Relaxed structures from a DFT study of CO adsorbed on Co/Si-terminated CoSi(100) precovered with 3.8 CO per nm²

They can include metastable forms and reference structures, such as a clean host or a free molecule. Learned potentials proposed many of the starting structures, and made any amorphous part.

A slab (C6Co64O6Si64), relaxed in rev-vdW-DF2 with the first 64 atoms held:
140
Lattice="12.4992 0 0 0 12.4992 0 0 0 25" pbc="T T F"
Co 0 2.219 6
Co 6.25 2.219 6
Co 3.125 5.344 6
Co 9.374 5.344 6
Co 0 8.469 6
Co 6.25 8.469 6
Co 3.125 11.594 6
Co 9.374 11.594 6
Si 0.983 0 6.055
Si 7.232 0 6.055
Si 4.107 3.125 6.055
Si 10.357 3.125 6.055
Si 0.983 6.25 6.055
Si 7.232 6.25 6.055
Si 4.107 9.374 6.055
Si 10.357 9.374 6.055
Si 4.687 0.58 6.874
Si 10.937 0.58 6.874
Co 2.468 1.562 6.929
Co 8.718 1.562 6.929
Si 1.562 3.704 6.874
Si 7.812 3.704 6.874
Co 5.593 4.687 6.929
Co 11.842 4.687 6.929
Si 4.687 6.829 6.874
Si 10.937 6.829 6.874
Co 2.468 7.812 6.929
Co 8.718 7.812 6.929
Si 1.562 9.954 6.874
Si 7.812 9.954 6.874
Co 5.593 10.937 6.929
Co 11.842 10.937 6.929
Co 4.687 2.468 8.21
Co 10.937 2.468 8.21
Co 1.562 5.593 8.21
Co 7.812 5.593 8.21
Co 4.687 8.718 8.21
Co 10.937 8.718 8.21
Co 1.562 11.842 8.21
Co 7.812 11.842 8.21
Si 0.58 1.562 8.264
Si 6.829 1.562 8.264
Si 3.704 4.687 8.264
Si 9.954 4.687 8.264
Si 0.58 7.812 8.264
Si 6.829 7.812 8.264
Si 3.704 10.937 8.264
Si 9.954 10.937 8.264
Co 5.344 0 9.139
Co 11.594 0 9.139
Si 3.125 0.983 9.084
Si 9.374 0.983 9.084
Co 2.219 3.125 9.139
Co 8.469 3.125 9.139
Si 0 4.107 9.084
Si 6.25 4.107 9.084
Co 5.344 6.25 9.139
Co 11.594 6.25 9.139
Si 3.125 7.232 9.084
Si 9.374 7.232 9.084
Co 2.219 9.374 9.139
Co 8.469 9.374 9.139
Si 0 10.357 9.084
Si 6.25 10.357 9.084
Co 0.01 2.227 10.424
Co 6.263 2.224 10.429
Co 3.139 5.349 10.418
Co 9.385 5.346 10.424
Co 0.012 8.473 10.418
Co 6.262 8.459 10.413
Co 3.142 11.603 10.426
Co 9.385 11.585 10.419
Si 0.986 0.012 10.492
Si 4.111 3.131 10.498
Si 10.359 3.125 10.499
Si 0.988 6.257 10.488
Si 7.235 6.251 10.5
Si 4.111 9.377 10.484
Si 10.36 9.383 10.49
Si 7.234 12.492 10.49
Si 4.699 0.56 11.306
Si 10.948 0.567 11.303
Co 8.734 1.526 11.302
Si 1.579 3.693 11.296
Si 7.824 3.685 11.303
Si 4.702 6.819 11.292
Si 10.952 6.82 11.292
Co 2.462 7.822 11.34
Co 8.714 7.818 11.343
Si 1.577 9.945 11.29
Si 7.819 9.941 11.301
Co 5.609 10.904 11.296
Co 11.833 10.942 11.341
Co 2.46 1.565 11.36
Co 5.593 4.691 11.358
Co 11.835 4.695 11.35
Co 10.982 2.447 12.624
Co 4.726 2.461 12.607
Co 1.607 5.572 12.595
Co 7.865 5.59 12.618
Co 4.733 8.701 12.592
Co 10.984 8.694 12.597
Co 1.599 11.812 12.591
Co 7.856 11.825 12.614
Si 0.604 1.483 12.879
Si 6.854 1.52 12.86
Si 3.722 4.622 12.871
Si 9.983 4.631 12.884
Si 0.602 7.747 12.862
Si 6.842 7.765 12.874
Si 3.728 10.887 12.865
Si 9.971 10.874 12.874
Si 9.437 0.916 13.433
Co 8.46 3.045 13.413
Si 0.078 4.015 13.434
Si 3.197 7.143 13.425
Si 9.459 7.143 13.43
Si 0.079 10.255 13.425
Si 6.308 10.297 13.437
Co 5.33 12.421 13.423
Si 3.223 0.886 13.472
Si 6.352 4.019 13.469
Co 2.226 3.004 13.566
Co 5.348 6.139 13.557
Co 11.622 6.128 13.567
Co 8.493 9.24 13.565
Co 2.24 9.25 13.559
Co 11.617 12.352 13.568
C 2.334 3.141 15.314
C 5.459 6.264 15.306
C 11.731 6.272 15.312
C 2.372 9.419 15.302
C 8.586 9.384 15.311
C 11.691 12.485 15.316
O 2.465 9.549 16.445
O 11.751 0.091 16.464
O 2.415 3.26 16.459
O 5.537 6.375 16.453
O 11.814 6.393 16.457
O 8.657 9.496 16.459

A slab (C6Co64O6Si64), relaxed in rev-vdW-DF2 with the first 64 atoms held:
140
Lattice="12.4992 0 0 0 12.4992 0 0 0 25" pbc="T T F"
Co 0 2.219 6
Co 6.25 2.219 6
Co 3.125 5.344 6
Co 9.374 5.344 6
Co 0 8.469 6
Co 6.25 8.469 6
Co 3.125 11.594 6
Co 9.374 11.594 6
Si 0.983 0 6.055
Si 7.232 0 6.055
Si 4.107 3.125 6.055
Si 10.357 3.125 6.055
Si 0.983 6.25 6.055
Si 7.232 6.25 6.055
Si 4.107 9.374 6.055
Si 10.357 9.374 6.055
Si 4.687 0.58 6.874
Si 10.937 0.58 6.874
Co 2.468 1.562 6.929
Co 8.718 1.562 6.929
Si 1.562 3.704 6.874
Si 7.812 3.704 6.874
Co 5.593 4.687 6.929
Co 11.842 4.687 6.929
Si 4.687 6.829 6.874
Si 10.937 6.829 6.874
Co 2.468 7.812 6.929
Co 8.718 7.812 6.929
Si 1.562 9.954 6.874
Si 7.812 9.954 6.874
Co 5.593 10.937 6.929
Co 11.842 10.937 6.929
Co 4.687 2.468 8.21
Co 10.937 2.468 8.21
Co 1.562 5.593 8.21
Co 7.812 5.593 8.21
Co 4.687 8.718 8.21
Co 10.937 8.718 8.21
Co 1.562 11.842 8.21
Co 7.812 11.842 8.21
Si 0.58 1.562 8.264
Si 6.829 1.562 8.264
Si 3.704 4.687 8.264
Si 9.954 4.687 8.264
Si 0.58 7.812 8.264
Si 6.829 7.812 8.264
Si 3.704 10.937 8.264
Si 9.954 10.937 8.264
Co 5.344 0 9.139
Co 11.594 0 9.139
Si 3.125 0.983 9.084
Si 9.374 0.983 9.084
Co 2.219 3.125 9.139
Co 8.469 3.125 9.139
Si 0 4.107 9.084
Si 6.25 4.107 9.084
Co 5.344 6.25 9.139
Co 11.594 6.25 9.139
Si 3.125 7.232 9.084
Si 9.374 7.232 9.084
Co 2.219 9.374 9.139
Co 8.469 9.374 9.139
Si 0 10.357 9.084
Si 6.25 10.357 9.084
Co 0.01 2.223 10.417
Co 6.263 2.209 10.415
Co 3.14 5.335 10.421
Co 9.381 5.351 10.423
Co 0.017 8.477 10.425
Co 6.257 8.475 10.427
Co 3.134 11.596 10.422
Co 9.391 11.598 10.419
Si 0.985 0.001 10.498
Si 7.239 0.007 10.49
Si 4.111 3.126 10.486
Si 10.358 3.133 10.489
Si 0.986 6.254 10.486
Si 7.231 6.251 10.498
Si 4.107 9.372 10.504
Si 10.364 9.385 10.493
Si 4.703 0.571 11.292
Si 10.953 0.567 11.294
Co 2.462 1.568 11.342
Co 8.714 1.572 11.341
Si 1.575 3.692 11.29
Si 7.818 3.694 11.302
Co 5.609 4.657 11.3
Co 11.827 4.692 11.34
Si 4.691 6.811 11.306
Si 10.952 6.818 11.294
Co 2.49 7.775 11.31
Co 8.704 7.817 11.349
Si 1.577 9.933 11.305
Si 7.829 9.945 11.294
Co 5.587 10.943 11.349
Co 11.845 10.94 11.361
Co 10.978 2.444 12.596
Co 4.736 2.451 12.596
Co 1.594 5.564 12.583
Co 7.854 5.571 12.623
Co 4.739 8.719 12.635
Co 10.973 8.688 12.592
Co 1.612 11.84 12.618
Co 7.862 11.822 12.596
Si 0.592 1.5 12.868
Si 6.849 1.511 12.869
Si 3.721 4.645 12.864
Si 9.97 4.613 12.871
Si 0.607 7.752 12.866
Si 6.855 7.751 12.882
Si 3.726 10.885 12.879
Si 9.981 10.865 12.87
Si 3.207 0.898 13.429
Si 9.449 0.886 13.428
Si 0.074 4.008 13.423
Si 6.304 4.048 13.439
Co 5.32 6.171 13.419
Si 9.453 7.133 13.431
Co 2.198 9.293 13.411
Si 6.337 10.272 13.434
Si 3.207 7.16 13.468
Si 0.1 10.259 13.473
Co 2.237 3.003 13.558
Co 8.49 2.985 13.566
Co 11.614 6.116 13.562
Co 8.498 9.246 13.57
Co 5.373 12.382 13.565
Co 11.599 12.379 13.562
C 5.485 0.025 15.31
C 11.705 0.006 15.311
C 8.571 3.127 15.314
C 2.37 3.173 15.3
C 11.736 6.278 15.306
C 8.592 9.384 15.316
O 2.462 3.3 16.444
O 5.57 0.145 16.455
O 11.78 0.114 16.458
O 8.636 3.238 16.461
O 11.821 6.401 16.45
O 8.667 9.5 16.462

A slab (C6Co64O6Si64), relaxed in rev-vdW-DF2 with the first 64 atoms held:
140
Lattice="12.4992 0 0 0 12.4992 0 0 0 25" pbc="T T F"
Co 0 2.219 6
Co 6.25 2.219 6
Co 3.125 5.344 6
Co 9.374 5.344 6
Co 0 8.469 6
Co 6.25 8.469 6
Co 3.125 11.594 6
Co 9.374 11.594 6
Si 0.983 0 6.055
Si 7.232 0 6.055
Si 4.107 3.125 6.055
Si 10.357 3.125 6.055
Si 0.983 6.25 6.055
Si 7.232 6.25 6.055
Si 4.107 9.374 6.055
Si 10.357 9.374 6.055
Si 4.687 0.58 6.874
Si 10.937 0.58 6.874
Co 2.468 1.562 6.929
Co 8.718 1.562 6.929
Si 1.562 3.704 6.874
Si 7.812 3.704 6.874
Co 5.593 4.687 6.929
Co 11.842 4.687 6.929
Si 4.687 6.829 6.874
Si 10.937 6.829 6.874
Co 2.468 7.812 6.929
Co 8.718 7.812 6.929
Si 1.562 9.954 6.874
Si 7.812 9.954 6.874
Co 5.593 10.937 6.929
Co 11.842 10.937 6.929
Co 4.687 2.468 8.21
Co 10.937 2.468 8.21
Co 1.562 5.593 8.21
Co 7.812 5.593 8.21
Co 4.687 8.718 8.21
Co 10.937 8.718 8.21
Co 1.562 11.842 8.21
Co 7.812 11.842 8.21
Si 0.58 1.562 8.264
Si 6.829 1.562 8.264
Si 3.704 4.687 8.264
Si 9.954 4.687 8.264
Si 0.58 7.812 8.264
Si 6.829 7.812 8.264
Si 3.704 10.937 8.264
Si 9.954 10.937 8.264
Co 5.344 0 9.139
Co 11.594 0 9.139
Si 3.125 0.983 9.084
Si 9.374 0.983 9.084
Co 2.219 3.125 9.139
Co 8.469 3.125 9.139
Si 0 4.107 9.084
Si 6.25 4.107 9.084
Co 5.344 6.25 9.139
Co 11.594 6.25 9.139
Si 3.125 7.232 9.084
Si 9.374 7.232 9.084
Co 2.219 9.374 9.139
Co 8.469 9.374 9.139
Si 0 10.357 9.084
Si 6.25 10.357 9.084
Co 0.013 2.222 10.422
Co 6.263 2.222 10.422
Co 3.138 5.348 10.417
Co 9.387 5.348 10.417
Co 0.012 8.459 10.414
Co 6.262 8.459 10.414
Co 3.137 11.603 10.432
Co 9.387 11.603 10.432
Si 0.986 0.005 10.5
Si 7.236 0.005 10.5
Si 4.111 3.125 10.498
Si 10.361 3.125 10.498
Si 0.988 6.258 10.488
Si 7.238 6.258 10.488
Si 4.107 9.377 10.486
Si 10.357 9.377 10.486
Si 4.702 0.56 11.304
Si 10.951 0.56 11.304
Si 1.579 3.694 11.294
Si 7.829 3.694 11.294
Co 5.588 4.695 11.343
Co 11.837 4.695 11.343
Si 4.702 6.82 11.289
Si 10.952 6.82 11.289
Co 2.465 7.819 11.339
Co 8.714 7.819 11.339
Si 1.569 9.941 11.303
Si 7.819 9.941 11.303
Co 5.604 10.902 11.296
Co 11.853 10.902 11.296
Co 2.468 1.566 11.366
Co 8.718 1.566 11.366
Co 4.745 2.462 12.617
Co 10.995 2.462 12.617
Co 1.606 5.576 12.594
Co 7.855 5.576 12.594
Co 4.736 8.694 12.595
Co 10.986 8.694 12.594
Co 1.593 11.818 12.614
Co 7.843 11.818 12.614
Si 0.614 1.499 12.89
Si 6.863 1.498 12.889
Si 3.722 4.63 12.859
Si 9.972 4.63 12.86
Si 0.597 7.756 12.873
Si 6.847 7.756 12.874
Si 3.726 10.879 12.87
Si 9.976 10.879 12.869
Si 0.082 4.022 13.431
Si 6.332 4.022 13.43
Si 3.202 7.136 13.424
Si 9.451 7.136 13.424
Si 0.058 10.29 13.434
Si 6.308 10.29 13.434
Co 5.327 12.415 13.418
Co 11.576 12.415 13.418
Si 3.227 0.887 13.475
Si 9.476 0.887 13.475
Co 2.24 3.015 13.561
Co 8.49 3.015 13.561
Co 5.36 6.127 13.564
Co 11.61 6.128 13.564
Co 2.246 9.235 13.56
Co 8.496 9.235 13.56
C 2.357 3.157 15.307
C 8.604 3.155 15.307
C 5.475 6.27 15.31
C 11.727 6.273 15.31
C 2.35 9.383 15.305
C 8.602 9.385 15.305
O 2.451 3.288 16.45
O 8.696 3.284 16.451
O 5.555 6.381 16.457
O 11.81 6.388 16.456
O 2.429 9.491 16.452
O 8.682 9.494 16.452

A slab (C6Co64O6Si64), relaxed in rev-vdW-DF2 with the first 64 atoms held:
140
Lattice="12.4992 0 0 0 12.4992 0 0 0 25" pbc="T T F"
Co 0 2.219 6
Co 6.25 2.219 6
Co 3.125 5.344 6
Co 9.374 5.344 6
Co 0 8.469 6
Co 6.25 8.469 6
Co 3.125 11.594 6
Co 9.374 11.594 6
Si 0.983 0 6.055
Si 7.232 0 6.055
Si 4.107 3.125 6.055
Si 10.357 3.125 6.055
Si 0.983 6.25 6.055
Si 7.232 6.25 6.055
Si 4.107 9.374 6.055
Si 10.357 9.374 6.055
Si 4.687 0.58 6.874
Si 10.937 0.58 6.874
Co 2.468 1.562 6.929
Co 8.718 1.562 6.929
Si 1.562 3.704 6.874
Si 7.812 3.704 6.874
Co 5.593 4.687 6.929
Co 11.842 4.687 6.929
Si 4.687 6.829 6.874
Si 10.937 6.829 6.874
Co 2.468 7.812 6.929
Co 8.718 7.812 6.929
Si 1.562 9.954 6.874
Si 7.812 9.954 6.874
Co 5.593 10.937 6.929
Co 11.842 10.937 6.929
Co 4.687 2.468 8.21
Co 10.937 2.468 8.21
Co 1.562 5.593 8.21
Co 7.812 5.593 8.21
Co 4.687 8.718 8.21
Co 10.937 8.718 8.21
Co 1.562 11.842 8.21
Co 7.812 11.842 8.21
Si 0.58 1.562 8.264
Si 6.829 1.562 8.264
Si 3.704 4.687 8.264
Si 9.954 4.687 8.264
Si 0.58 7.812 8.264
Si 6.829 7.812 8.264
Si 3.704 10.937 8.264
Si 9.954 10.937 8.264
Co 5.344 0 9.139
Co 11.594 0 9.139
Si 3.125 0.983 9.084
Si 9.374 0.983 9.084
Co 2.219 3.125 9.139
Co 8.469 3.125 9.139
Si 0 4.107 9.084
Si 6.25 4.107 9.084
Co 5.344 6.25 9.139
Co 11.594 6.25 9.139
Si 3.125 7.232 9.084
Si 9.374 7.232 9.084
Co 2.219 9.374 9.139
Co 8.469 9.374 9.139
Si 0 10.357 9.084
Si 6.25 10.357 9.084
Co 0.016 2.209 10.415
Co 6.26 2.223 10.422
Co 3.133 5.352 10.423
Co 9.392 5.351 10.425
Co 0.01 8.472 10.422
Co 6.266 8.459 10.415
Co 3.142 11.601 10.425
Co 9.382 11.601 10.423
Si 0.99 0.011 10.492
Si 7.234 0.002 10.496
Si 4.107 3.128 10.499
Si 10.361 3.125 10.485
Si 0.985 6.251 10.496
Si 7.239 6.26 10.492
Si 4.112 9.375 10.485
Si 10.357 9.378 10.499
Si 4.701 0.561 11.303
Si 10.953 0.57 11.292
Co 8.711 1.569 11.348
Si 1.572 3.692 11.304
Si 7.827 3.695 11.293
Co 5.58 4.693 11.343
Co 11.86 4.655 11.295
Si 4.703 6.819 11.293
Si 10.95 6.811 11.302
Co 2.461 7.819 11.348
Si 1.577 9.944 11.293
Si 7.822 9.941 11.304
Co 5.61 10.904 11.295
Co 11.829 10.943 11.343
Co 2.471 1.566 11.358
Co 8.721 7.816 11.358
Co 10.988 2.448 12.594
Co 4.741 2.463 12.617
Co 1.603 5.576 12.619
Co 7.848 5.568 12.59
Co 4.739 8.698 12.594
Co 10.991 8.712 12.617
Co 1.599 11.818 12.59
Co 7.852 11.826 12.619
Si 0.604 1.502 12.875
Si 6.855 1.504 12.881
Si 3.718 4.622 12.873
Si 9.98 4.64 12.857
Si 0.605 7.754 12.881
Si 6.854 7.751 12.876
Si 3.73 10.889 12.857
Si 9.967 10.872 12.873
Si 9.455 0.89 13.431
Si 0.057 4.047 13.435
Si 6.332 4.019 13.428
Co 11.576 6.169 13.418
Si 3.205 7.14 13.43
Si 0.082 10.268 13.428
Si 6.306 10.296 13.435
Co 5.327 12.418 13.418
Si 3.226 0.885 13.471
Si 9.475 7.135 13.471
Co 2.232 2.995 13.562
Co 8.502 3.004 13.56
Co 5.363 6.126 13.566
Co 8.482 9.244 13.562
Co 2.252 9.254 13.56
Co 11.613 12.376 13.566
C 11.749 0.041 15.309
C 2.309 3.119 15.312
C 8.621 3.163 15.303
C 5.494 6.287 15.309
C 2.37 9.41 15.303
C 8.558 9.369 15.312
O 8.709 3.288 16.447
O 2.457 9.534 16.448
O 11.853 0.175 16.451
O 2.37 3.225 16.46
O 5.593 6.418 16.452
O 8.618 9.474 16.46

A slab (C7Co64O7Si64), relaxed in rev-vdW-DF2 with the first 64 atoms held:
142
Lattice="12.4992 0 0 0 12.4992 0 0 0 22.5" pbc="T T F"
Co 0 2.219 6
Co 6.25 2.219 6
Co 3.125 5.344 6
Co 9.374 5.344 6
Co 0 8.469 6
Co 6.25 8.469 6
Co 3.125 11.594 6
Co 9.374 11.594 6
Si 0.983 0 6.055
Si 7.232 0 6.055
Si 4.107 3.125 6.055
Si 10.357 3.125 6.055
Si 0.983 6.25 6.055
Si 7.232 6.25 6.055
Si 4.107 9.374 6.055
Si 10.357 9.374 6.055
Si 4.687 0.58 6.874
Si 10.937 0.58 6.874
Co 2.468 1.562 6.929
Co 8.718 1.562 6.929
Si 1.562 3.704 6.874
Si 7.812 3.704 6.874
Co 5.593 4.687 6.929
Co 11.842 4.687 6.929
Si 4.687 6.829 6.874
Si 10.937 6.829 6.874
Co 2.468 7.812 6.929
Co 8.718 7.812 6.929
Si 1.562 9.954 6.874
Si 7.812 9.954 6.874
Co 5.593 10.937 6.929
Co 11.842 10.937 6.929
Co 4.687 2.468 8.21
Co 10.937 2.468 8.21
Co 1.562 5.593 8.21
Co 7.812 5.593 8.21
Co 4.687 8.718 8.21
Co 10.937 8.718 8.21
Co 1.562 11.842 8.21
Co 7.812 11.842 8.21
Si 0.58 1.562 8.264
Si 6.829 1.562 8.264
Si 3.704 4.687 8.264
Si 9.954 4.687 8.264
Si 0.58 7.812 8.264
Si 6.829 7.812 8.264
Si 3.704 10.937 8.264
Si 9.954 10.937 8.264
Co 5.344 0 9.139
Co 11.594 0 9.139
Si 3.125 0.983 9.084
Si 9.374 0.983 9.084
Co 2.219 3.125 9.139
Co 8.469 3.125 9.139
Si 0 4.107 9.084
Si 6.25 4.107 9.084
Co 5.344 6.25 9.139
Co 11.594 6.25 9.139
Si 3.125 7.232 9.084
Si 9.374 7.232 9.084
Co 2.219 9.374 9.139
Co 8.469 9.374 9.139
Si 0 10.357 9.084
Si 6.25 10.357 9.084
Co 0.013 2.207 10.415
Co 6.261 2.223 10.419
Co 3.133 5.35 10.425
Co 9.39 5.35 10.426
Co 0.01 8.47 10.423
Co 6.264 8.472 10.42
Co 3.137 11.596 10.419
Co 9.386 11.596 10.418
Si 0.987 0.006 10.492
Si 7.236 0.007 10.49
Si 4.108 3.132 10.492
Si 10.359 3.124 10.487
Si 0.984 6.25 10.499
Si 7.238 6.26 10.494
Si 4.113 9.38 10.491
Si 10.359 9.375 10.5
Si 4.701 0.568 11.291
Si 10.95 0.567 11.291
Co 2.464 1.568 11.344
Co 8.71 1.569 11.343
Si 1.569 3.69 11.303
Si 7.825 3.692 11.292
Co 5.579 4.692 11.345
Co 11.859 4.651 11.297
Si 4.703 6.817 11.294
Si 10.949 6.807 11.304
Si 1.577 9.943 11.293
Si 7.827 9.94 11.295
Co 5.586 10.944 11.344
Co 11.835 10.942 11.345
Co 2.46 7.817 11.351
Co 8.717 7.814 11.363
Co 4.731 2.436 12.6
Co 10.983 2.442 12.597
Co 1.602 5.567 12.623
Co 7.843 5.559 12.594
Co 4.733 8.687 12.601
Co 10.988 8.708 12.618
Co 1.606 11.817 12.6
Co 7.851 11.816 12.598
Si 0.596 1.502 12.879
Si 6.846 1.49 12.873
Si 3.72 4.609 12.875
Si 9.974 4.633 12.866
Si 0.605 7.75 12.889
Si 6.851 7.732 12.88
Si 3.724 10.867 12.867
Si 9.965 10.872 12.871
Si 3.199 0.877 13.428
Si 9.446 0.884 13.426
Si 0.054 4.038 13.436
Si 6.324 4.001 13.426
Co 11.573 6.163 13.418
Si 3.2 7.131 13.432
Si 0.079 10.264 13.43
Si 6.321 10.257 13.429
Si 9.471 7.13 13.473
Co 2.241 2.978 13.568
Co 8.488 2.995 13.561
Co 5.358 6.109 13.572
Co 2.247 9.247 13.568
Co 8.473 9.252 13.563
Co 5.358 12.366 13.568
Co 11.607 12.372 13.566
C 5.471 0.015 15.314
C 11.719 0.022 15.312
C 2.326 3.124 15.315
C 8.63 3.174 15.302
C 5.459 6.246 15.32
C 2.351 9.39 15.313
C 8.588 9.389 15.311
O 8.73 3.31 16.444
O 5.551 0.131 16.46
O 11.797 0.14 16.458
O 2.393 3.239 16.461
O 5.532 6.354 16.467
O 2.433 9.51 16.459
O 8.671 9.507 16.456

A slab (C7Co64O7Si64), relaxed in rev-vdW-DF2 with the first 64 atoms held:
142
Lattice="12.4992 0 0 0 12.4992 0 0 0 22.5" pbc="T T F"
Co 0 2.219 6
Co 6.25 2.219 6
Co 3.125 5.344 6
Co 9.374 5.344 6
Co 0 8.469 6
Co 6.25 8.469 6
Co 3.125 11.594 6
Co 9.374 11.594 6
Si 0.983 0 6.055
Si 7.232 0 6.055
Si 4.107 3.125 6.055
Si 10.357 3.125 6.055
Si 0.983 6.25 6.055
Si 7.232 6.25 6.055
Si 4.107 9.374 6.055
Si 10.357 9.374 6.055
Si 4.687 0.58 6.874
Si 10.937 0.58 6.874
Co 2.468 1.562 6.929
Co 8.718 1.562 6.929
Si 1.562 3.704 6.874
Si 7.812 3.704 6.874
Co 5.593 4.687 6.929
Co 11.842 4.687 6.929
Si 4.687 6.829 6.874
Si 10.937 6.829 6.874
Co 2.468 7.812 6.929
Co 8.718 7.812 6.929
Si 1.562 9.954 6.874
Si 7.812 9.954 6.874
Co 5.593 10.937 6.929
Co 11.842 10.937 6.929
Co 4.687 2.468 8.21
Co 10.937 2.468 8.21
Co 1.562 5.593 8.21
Co 7.812 5.593 8.21
Co 4.687 8.718 8.21
Co 10.937 8.718 8.21
Co 1.562 11.842 8.21
Co 7.812 11.842 8.21
Si 0.58 1.562 8.264
Si 6.829 1.562 8.264
Si 3.704 4.687 8.264
Si 9.954 4.687 8.264
Si 0.58 7.812 8.264
Si 6.829 7.812 8.264
Si 3.704 10.937 8.264
Si 9.954 10.937 8.264
Co 5.344 0 9.139
Co 11.594 0 9.139
Si 3.125 0.983 9.084
Si 9.374 0.983 9.084
Co 2.219 3.125 9.139
Co 8.469 3.125 9.139
Si 0 4.107 9.084
Si 6.25 4.107 9.084
Co 5.344 6.25 9.139
Co 11.594 6.25 9.139
Si 3.125 7.232 9.084
Si 9.374 7.232 9.084
Co 2.219 9.374 9.139
Co 8.469 9.374 9.139
Si 0 10.357 9.084
Si 6.25 10.357 9.084
Co 0.013 2.222 10.419
Co 6.261 2.222 10.418
Co 3.136 5.348 10.419
Co 9.387 5.332 10.415
Co 0.008 8.475 10.425
Co 6.266 8.475 10.426
Co 3.14 11.597 10.42
Co 9.385 11.595 10.423
Si 0.988 0.006 10.491
Si 7.234 0.001 10.5
Si 4.112 3.131 10.489
Si 10.362 3.131 10.491
Si 7.234 6.249 10.487
Si 0.984 6.257 10.492
Si 4.113 9.384 10.493
Si 10.358 9.375 10.499
Si 4.703 0.566 11.295
Si 10.951 0.568 11.293
Co 2.462 1.57 11.344
Co 8.711 1.568 11.345
Si 1.576 3.693 11.291
Si 7.826 3.692 11.291
Co 5.586 4.693 11.343
Co 11.839 4.693 11.343
Si 4.701 6.817 11.293
Si 10.944 6.815 11.303
Co 2.454 7.817 11.345
Co 8.734 7.776 11.297
Si 1.578 9.942 11.294
Si 7.825 9.932 11.304
Co 5.593 10.939 11.362
Co 11.835 10.942 11.351
Co 4.727 2.442 12.598
Co 10.981 2.442 12.599
Co 1.606 5.562 12.6
Co 7.858 5.567 12.597
Co 4.718 8.684 12.593
Co 10.977 8.692 12.624
Co 1.609 11.813 12.6
Co 7.863 11.833 12.619
Si 0.6 1.494 12.868
Si 6.841 1.497 12.874
Si 3.721 4.615 12.87
Si 9.97 4.628 12.876
Si 0.596 7.734 12.878
Si 6.85 7.757 12.868
Si 3.727 10.858 12.877
Si 9.98 10.874 12.89
Si 3.196 0.883 13.429
Si 9.454 0.89 13.431
Si 0.076 4.002 13.428
Si 6.323 4.008 13.427
Si 3.198 7.127 13.427
Si 9.428 7.163 13.436
Co 8.449 9.288 13.418
Si 0.077 10.256 13.433
Si 6.347 10.255 13.473
Co 2.235 2.993 13.567
Co 8.484 2.999 13.566
Co 5.362 6.118 13.562
Co 11.616 6.102 13.568
Co 2.235 9.237 13.571
Co 5.347 12.376 13.564
Co 11.622 12.372 13.568
C 5.454 0.003 15.313
C 11.727 0.014 15.313
C 2.361 3.151 15.312
C 8.614 3.157 15.31
C 11.696 6.243 15.315
C 5.495 6.287 15.304
C 2.355 9.394 15.316
O 5.586 6.414 16.448
O 5.529 0.111 16.46
O 11.81 0.134 16.459
O 2.454 3.277 16.455
O 8.709 3.283 16.453
O 11.759 6.352 16.463
O 2.445 9.52 16.46
